Relaxed structures from a DFT study of the reaction GaCl3(g) + H* → GaCl2* + HCl(g) (exchange with a surface group; the two bonds swap partners) at a surface Si atom on H-covered Si(001)-2×1

They can include metastable forms and reference structures, such as a clean host or a free molecule. Learned potentials proposed many of the starting structures, and made any amorphous part.

A slab (Cl3GaH48Si112), relaxed in r2SCAN+rVV10 with the first 64 atoms held:
164
Lattice="15.3748 0 0 0 15.3748 0 0 0 25" pbc="T T F"
H 1.922 0.789 6
H 5.766 0.789 6
H 9.609 0.789 6
H 13.453 0.789 6
H 1.922 3.055 6
H 5.766 3.055 6
H 9.609 3.055 6
H 13.453 3.055 6
H 1.922 4.633 6
H 5.766 4.633 6
H 9.609 4.633 6
H 13.453 4.633 6
H 1.922 6.899 6
H 5.766 6.899 6
H 9.609 6.899 6
H 13.453 6.899 6
H 1.922 8.476 6
H 5.766 8.476 6
H 9.609 8.476 6
H 13.453 8.476 6
H 1.922 10.742 6
H 5.766 10.742 6
H 9.609 10.742 6
H 13.453 10.742 6
H 1.922 12.32 6
H 5.766 12.32 6
H 9.609 12.32 6
H 13.453 12.32 6
H 1.922 14.586 6
H 5.766 14.586 6
H 9.609 14.586 6
H 13.453 14.586 6
Si 1.922 1.922 6.968
Si 5.766 1.922 6.968
Si 9.609 1.922 6.968
Si 13.453 1.922 6.968
Si 1.922 5.766 6.968
Si 5.766 5.766 6.968
Si 9.609 5.766 6.968
Si 13.453 5.766 6.968
Si 1.922 9.609 6.968
Si 5.766 9.609 6.968
Si 9.609 9.609 6.968
Si 13.453 9.609 6.968
Si 1.922 13.453 6.968
Si 5.766 13.453 6.968
Si 9.609 13.453 6.968
Si 13.453 13.453 6.968
Si 0 1.922 8.327
Si 3.844 1.922 8.327
Si 7.687 1.922 8.327
Si 11.531 1.922 8.327
Si 0 5.766 8.327
Si 3.844 5.766 8.327
Si 7.687 5.766 8.327
Si 11.531 5.766 8.327
Si 0 9.609 8.327
Si 3.844 9.609 8.327
Si 7.687 9.609 8.327
Si 11.531 9.609 8.327
Si 0 13.453 8.327
Si 3.844 13.453 8.327
Si 7.687 13.453 8.327
Si 11.531 13.453 8.327
Si 3.879 0 9.685
Si 7.652 0 9.684
Si 11.564 0 9.681
Si 15.345 0 9.68
Si 3.877 3.844 9.685
Si 7.65 3.845 9.686
Si 11.562 3.844 9.682
Si 15.346 3.843 9.681
Si 3.877 7.687 9.688
Si 7.651 7.687 9.688
Si 11.561 7.687 9.684
Si 15.348 7.687 9.683
Si 3.877 11.531 9.685
Si 7.65 11.53 9.686
Si 11.562 11.531 9.682
Si 15.346 11.532 9.681
Si 1.923 0 10.956
Si 9.609 0 10.953
Si 1.923 3.845 10.959
Si 9.606 3.842 10.957
Si 1.925 7.687 10.965
Si 9.605 7.687 10.963
Si 1.923 11.53 10.959
Si 9.606 11.532 10.957
Si 5.766 0 11.132
Si 13.456 0 11.116
Si 5.763 3.846 11.134
Si 13.454 3.837 11.114
Si 5.765 7.687 11.139
Si 13.455 7.687 11.116
Si 5.763 11.529 11.134
Si 13.454 11.537 11.114
Si 1.923 1.921 12.271
Si 9.611 1.919 12.27
Si 1.928 5.763 12.28
Si 9.608 5.763 12.28
Si 1.927 9.612 12.28
Si 9.607 9.611 12.28
Si 1.923 13.454 12.271
Si 9.61 13.455 12.27
Si 5.764 1.923 12.536
Si 13.458 1.918 12.516
Si 5.748 5.766 12.547
Si 13.46 5.758 12.505
Si 5.749 9.608 12.546
Si 13.46 9.616 12.505
Si 5.764 13.451 12.536
Si 13.458 13.457 12.516
Si 0.108 1.919 13.761
Si 3.729 1.923 13.771
Si 7.803 1.92 13.768
Si 11.43 1.915 13.753
Si 7.787 5.729 13.782
Si 11.44 5.749 13.75
Si 0.101 5.759 13.754
Si 3.721 5.768 13.801
Si 0.101 9.616 13.754
Si 3.721 9.607 13.8
Si 7.787 9.645 13.783
Si 11.44 9.625 13.75
Si 0.108 13.455 13.761
Si 3.729 13.452 13.771
Si 7.803 13.455 13.768
Si 11.43 13.459 13.753
Si 8.489 7.687 14.868
Si 0.713 0 14.984
Si 3.122 0 14.989
Si 8.414 0 14.989
Si 10.822 0 14.982
Si 0.703 3.841 14.982
Si 3.109 3.836 15
Si 8.435 3.823 15.008
Si 10.839 3.833 14.979
Si 0.677 7.687 14.967
Si 3.075 7.688 15.006
Si 10.884 7.687 14.961
Si 0.703 11.533 14.983
Si 3.11 11.539 15
Si 10.839 11.541 14.98
Si 8.434 11.551 15.008
H 0.172 0 16.375
H 3.655 0 16.382
H 7.882 0 16.383
H 11.365 0 16.372
H 0.156 3.84 16.371
H 3.623 3.809 16.399
H 7.922 3.805 16.405
H 11.394 3.829 16.364
H 0.13 7.687 16.357
H 3.523 7.69 16.421
H 8.091 7.687 16.372
H 11.349 7.687 16.378
H 0.156 11.534 16.372
H 11.394 11.547 16.364
H 3.624 11.565 16.399
H 7.92 11.567 16.405
Cl 5.762 5.86 17.069
Cl 5.768 9.504 17.097
Ga 6.762 7.676 17.598
Cl 7.974 7.658 19.341

A slab (Cl2GaH47Si112), relaxed in r2SCAN+rVV10 with the first 64 atoms held:
162
Lattice="15.3748 0 0 0 15.3748 0 0 0 25" pbc="T T F"
H 1.922 0.789 6
H 5.766 0.789 6
H 9.609 0.789 6
H 13.453 0.789 6
H 1.922 3.055 6
H 5.766 3.055 6
H 9.609 3.055 6
H 13.453 3.055 6
H 1.922 4.633 6
H 5.766 4.633 6
H 9.609 4.633 6
H 13.453 4.633 6
H 1.922 6.899 6
H 5.766 6.899 6
H 9.609 6.899 6
H 13.453 6.899 6
H 1.922 8.476 6
H 5.766 8.476 6
H 9.609 8.476 6
H 13.453 8.476 6
H 1.922 10.742 6
H 5.766 10.742 6
H 9.609 10.742 6
H 13.453 10.742 6
H 1.922 12.32 6
H 5.766 12.32 6
H 9.609 12.32 6
H 13.453 12.32 6
H 1.922 14.586 6
H 5.766 14.586 6
H 9.609 14.586 6
H 13.453 14.586 6
Si 1.922 1.922 6.968
Si 5.766 1.922 6.968
Si 9.609 1.922 6.968
Si 13.453 1.922 6.968
Si 1.922 5.766 6.968
Si 5.766 5.766 6.968
Si 9.609 5.766 6.968
Si 13.453 5.766 6.968
Si 1.922 9.609 6.968
Si 5.766 9.609 6.968
Si 9.609 9.609 6.968
Si 13.453 9.609 6.968
Si 1.922 13.453 6.968
Si 5.766 13.453 6.968
Si 9.609 13.453 6.968
Si 13.453 13.453 6.968
Si 0 1.922 8.327
Si 3.844 1.922 8.327
Si 7.687 1.922 8.327
Si 11.531 1.922 8.327
Si 0 5.766 8.327
Si 3.844 5.766 8.327
Si 7.687 5.766 8.327
Si 11.531 5.766 8.327
Si 0 9.609 8.327
Si 3.844 9.609 8.327
Si 7.687 9.609 8.327
Si 11.531 9.609 8.327
Si 0 13.453 8.327
Si 3.844 13.453 8.327
Si 7.687 13.453 8.327
Si 11.531 13.453 8.327
Si 3.876 0 9.684
Si 7.654 0 9.685
Si 11.565 0 9.684
Si 15.342 0 9.685
Si 3.875 3.843 9.684
Si 7.653 3.844 9.684
Si 11.567 3.843 9.682
Si 15.344 3.844 9.685
Si 3.875 7.687 9.684
Si 7.653 7.687 9.684
Si 11.565 7.687 9.684
Si 15.343 7.687 9.685
Si 3.876 11.531 9.684
Si 7.654 11.531 9.684
Si 11.565 11.532 9.683
Si 15.342 11.531 9.683
Si 1.922 0.001 10.959
Si 9.61 -0.001 10.958
Si 1.923 3.846 10.962
Si 9.612 3.837 10.952
Si 1.922 7.686 10.961
Si 9.609 7.686 10.957
Si 1.921 11.533 10.958
Si 9.61 11.535 10.955
Si 5.765 0.001 11.127
Si 13.453 0 11.127
Si 5.763 3.842 11.126
Si 13.454 3.843 11.126
Si 5.764 7.686 11.125
Si 13.453 7.688 11.126
Si 5.764 11.533 11.126
Si 13.453 11.533 11.125
Si 1.923 1.923 12.276
Si 9.61 1.92 12.274
Si 1.927 5.766 12.281
Si 9.613 5.759 12.265
Si 1.919 9.611 12.272
Si 9.614 9.612 12.268
Si 1.922 13.454 12.275
Si 9.61 13.453 12.275
Si 5.763 1.922 12.53
Si 13.455 1.922 12.529
Si 5.755 5.764 12.527
Si 13.456 5.765 12.526
Si 5.757 9.608 12.525
Si 13.454 9.611 12.526
Si 5.764 13.454 12.529
Si 13.453 13.453 12.53
Si 7.793 5.742 13.746
Si 0.111 1.923 13.769
Si 3.733 1.925 13.772
Si 7.797 1.919 13.766
Si 11.423 1.92 13.767
Si 0.11 5.765 13.769
Si 3.734 5.768 13.785
Si 11.422 5.759 13.764
Si 0.108 9.612 13.767
Si 3.728 9.61 13.769
Si 7.795 9.628 13.753
Si 11.422 9.62 13.767
Si 0.11 13.454 13.769
Si 3.733 13.454 13.769
Si 7.796 13.453 13.767
Si 11.421 13.453 13.77
Si 8.418 7.677 14.926
Si 0.718 0.001 14.989
Si 3.126 0.002 14.99
Si 8.404 -0.001 14.989
Si 10.813 0 14.989
Si 0.718 3.844 14.991
Si 3.128 3.844 15.001
Si 8.406 3.838 14.991
Si 10.813 3.841 14.987
Si 0.71 7.69 14.986
Si 3.117 7.694 14.996
Si 10.826 7.689 14.979
Si 0.717 11.532 14.989
Si 3.126 11.533 14.99
Si 8.402 11.536 14.996
Si 10.811 11.535 14.996
H 0.181 0 16.382
H 3.662 0 16.383
H 7.867 -0.001 16.381
H 11.349 0.001 16.382
H 0.176 3.843 16.382
H 3.66 3.837 16.394
H 7.873 3.846 16.383
H 11.35 3.848 16.38
H 0.171 7.692 16.378
H 3.636 7.714 16.393
H 11.327 7.687 16.385
H 0.18 11.531 16.382
H 3.664 11.529 16.382
H 7.854 11.528 16.383
H 11.35 11.53 16.387
Ga 7.488 7.646 17.094
Cl 6.011 6.191 17.659
Cl 7.945 9.03 18.66
